Relaxed structures: Fd-3m NdMg2(100) on Fm-3m KCl(100)

1 cell of NdMg2(100) on 2 of KCl(100), with [01-1] along [001]; the film is strained by +2.0% and +2.0% in the plane and −1.3% along its normal. The learned potential PET-MAD placed the film on the substrate, for up to three pairs of terminations. DFT then relaxed up to 6 Å on each side of the interface, with the rest of the substrate held and the rest of the film rigid, and the same atoms of each slab alone.

The interface (12 Cl, 12 K, 12 Mg and 6 Nd atoms), relaxed in r2SCAN+rVV10:
42
Lattice="4.4126 4.4126 0 -4.4126 4.4126 0 0 0 44.8" pbc="T T F"
Cl -0.002 0.002 7.279
K -2.207 2.208 7.305
K 2.205 2.208 7.305
Cl -0.002 4.414 7.279
Cl -2.204 2.209 10.397
Cl 2.209 2.209 10.397
K -4.405 4.418 10.397
K 0.007 4.418 10.397
Cl 0 0 13.521
K -2.206 2.206 13.521
K 2.206 2.206 13.521
Cl 0 4.413 13.521
K 0 0 16.642
Cl -2.206 2.206 16.642
Cl 2.206 2.206 16.642
K 0 4.413 16.642
K 2.227 6.59 19.661
K 2.14 2.265 19.824
Cl -0.066 4.471 19.793
Cl 0.027 8.79 19.798
Cl 2.362 6.449 22.645
Cl 2.026 2.373 23.035
K -0.179 4.576 22.975
K 0.199 8.612 22.99
Mg 2.741 6.07 25.119
Nd 1.605 2.794 25.994
Mg -1.754 3.962 26.962
Mg 0.437 6.154 26.962
Nd 3.762 5.049 27.983
Mg 0.457 3.943 29.119
Mg -1.742 6.142 29.115
Nd 1.552 7.261 30.228
Mg 0.459 1.736 31.235
Mg 2.665 3.941 31.236
Nd -0.651 5.052 32.312
Mg 2.667 6.145 33.387
Mg 0.463 8.347 33.395
Nd 1.546 2.849 34.523
Mg -1.736 3.927 35.585
Mg 0.465 6.131 35.584
Nd 3.772 5.031 36.487
Mg 0.686 3.707 37.492

The strained slab of Fd-3m NdMg2(100) alone (12 Mg and 6 Nd atoms), relaxed in r2SCAN+rVV10:
18
Lattice="4.4126 4.4126 0 -4.4126 4.4126 0 0 0 25.6" pbc="T T F"
Mg 3.018 5.801 6.614
Nd 1.556 2.85 7.708
Mg -1.756 3.933 8.471
Mg 0.473 6.163 8.47
Nd 3.763 5.057 9.603
Mg 0.454 3.955 10.692
Mg -1.734 6.143 10.679
Nd 1.56 7.262 11.75
Mg 0.47 1.735 12.796
Mg 2.675 3.94 12.796
Nd -0.641 5.051 13.872
Mg 2.677 6.144 14.948
Mg 0.474 8.346 14.955
Nd 1.556 2.848 16.083
Mg -1.726 3.926 17.146
Mg 0.475 6.13 17.144
Nd 3.783 5.03 18.047
Mg 0.696 3.706 19.052

The interface (12 Cl, 12 K, 12 Mg and 6 Nd atoms), relaxed in r2SCAN+rVV10:
42
Lattice="4.4126 4.4126 0 -4.4126 4.4126 0 0 0 44.8" pbc="T T F"
Cl -0.002 0.002 7.298
K -2.207 2.208 7.324
K 2.205 2.208 7.324
Cl -0.002 4.414 7.298
Cl -2.204 2.209 10.417
Cl 2.209 2.209 10.417
K -4.405 4.418 10.416
K 0.007 4.418 10.416
Cl 0 0 13.541
K -2.206 2.206 13.541
K 2.206 2.206 13.541
Cl 0 4.413 13.541
K 0 0 16.661
Cl -2.206 2.206 16.661
Cl 2.206 2.206 16.661
K 0 4.413 16.661
K -2.185 6.615 19.743
K -2.18 2.202 19.815
Cl -4.389 4.406 19.784
Cl 0.024 4.41 19.822
Cl -2.177 6.607 22.734
K -4.372 4.391 22.919
Cl -2.158 2.191 23.13
K 0.038 4.408 23.054
Nd -2.131 2.186 26.002
Mg -3.201 5.524 26.724
Mg -1.035 7.69 26.735
Nd 0.088 4.402 27.913
Mg -1.004 1.087 28.947
Mg -3.224 3.307 28.948
Nd -2.112 6.607 29.917
Mg -1.01 3.298 31.056
Mg 1.197 5.505 31.055
Nd -4.319 4.404 32.126
Mg 1.195 3.297 33.205
Mg -1.008 5.504 33.209
Nd -2.118 2.196 34.409
Mg -3.204 5.518 35.359
Mg -1.027 7.696 35.358
Nd 0.089 4.404 36.368
Mg -1.024 1.104 37.396
Mg -3.206 3.289 37.391

The strained slab of Fd-3m NdMg2(100) alone (12 Mg and 6 Nd atoms), relaxed in r2SCAN+rVV10:
18
Lattice="4.4126 4.4126 0 -4.4126 4.4126 0 0 0 25.6" pbc="T T F"
Nd -2.097 2.207 7.177
Mg -3.172 5.544 7.879
Mg -1.021 7.695 7.879
Nd 0.11 4.413 9.022
Mg -0.993 1.105 10.058
Mg -3.199 3.311 10.058
Nd -2.096 6.621 11.073
Mg -0.993 3.311 12.181
Mg 1.215 5.518 12.181
Nd -4.302 4.416 13.251
Mg 1.212 3.31 14.33
Mg -0.991 5.517 14.334
Nd -2.1 2.209 15.534
Mg -3.187 5.531 16.484
Mg -1.01 7.709 16.484
Nd 0.106 4.416 17.493
Mg -1.006 1.117 18.521
Mg -3.188 3.301 18.516

The interface (12 Cl, 12 K, 12 Mg and 6 Nd atoms), relaxed in r2SCAN+rVV10:
42
Lattice="4.4126 4.4126 0 -4.4126 4.4126 0 0 0 43.2" pbc="T T F"
Cl -0.002 0.002 6.804
K -2.207 2.208 6.829
K 2.205 2.208 6.829
Cl -0.002 4.414 6.804
Cl -2.204 2.209 9.922
Cl 2.209 2.209 9.922
K -4.405 4.418 9.922
K 0.007 4.418 9.922
Cl 0 0 13.046
K -2.206 2.206 13.046
K 2.206 2.206 13.046
Cl 0 4.413 13.046
K 0 0 16.166
Cl -2.206 2.206 16.166
Cl 2.206 2.206 16.166
K 0 4.413 16.166
K 2.195 2.216 19.247
Cl 4.401 4.419 19.183
Cl -0.077 4.357 19.405
K 2.132 6.563 19.355
K 0.071 0.101 22.144
Cl 2.317 2.357 22.317
Cl 2.062 6.508 22.697
K -0.152 4.301 22.831
Mg 2.905 2.957 25.039
Mg 0.67 0.722 25.374
Nd 1.898 6.364 25.803
Mg 0.726 3.07 27.037
Mg -1.399 5.197 27.04
Nd 3.979 4.041 28.142
Mg -1.477 2.995 29.124
Mg 0.733 5.204 29.151
Nd 1.834 1.893 30.217
Mg 2.936 5.202 31.283
Mg 0.731 7.408 31.282
Nd -0.375 4.099 32.386
Mg 0.727 0.784 33.439
Mg 2.936 2.993 33.434
Nd 1.825 6.303 34.581
Mg 0.712 3.002 35.627
Mg -1.472 5.189 35.63
Nd 4.033 4.085 36.389

The strained slab of Fd-3m NdMg2(100) alone (12 Mg and 6 Nd atoms), relaxed in r2SCAN+rVV10:
18
Lattice="4.4126 4.4126 0 -4.4126 4.4126 0 0 0 25.6" pbc="T T F"
Mg 0.701 0.77 7.128
Mg 2.963 3.032 7.128
Nd 1.831 6.313 8.212
Mg 0.714 3.019 9.144
Mg -1.467 5.2 9.147
Nd 4.034 4.114 10.128
Mg -1.478 3.008 11.287
Mg 0.726 5.211 11.286
Nd 1.831 1.905 12.345
Mg 2.934 5.214 13.411
Mg 0.728 7.419 13.409
Nd -0.378 4.111 14.514
Mg 0.725 0.795 15.567
Mg 2.933 3.004 15.562
Nd 1.822 6.314 16.709
Mg 0.71 3.014 17.755
Mg -1.475 5.2 17.758
Nd 4.031 4.096 18.517
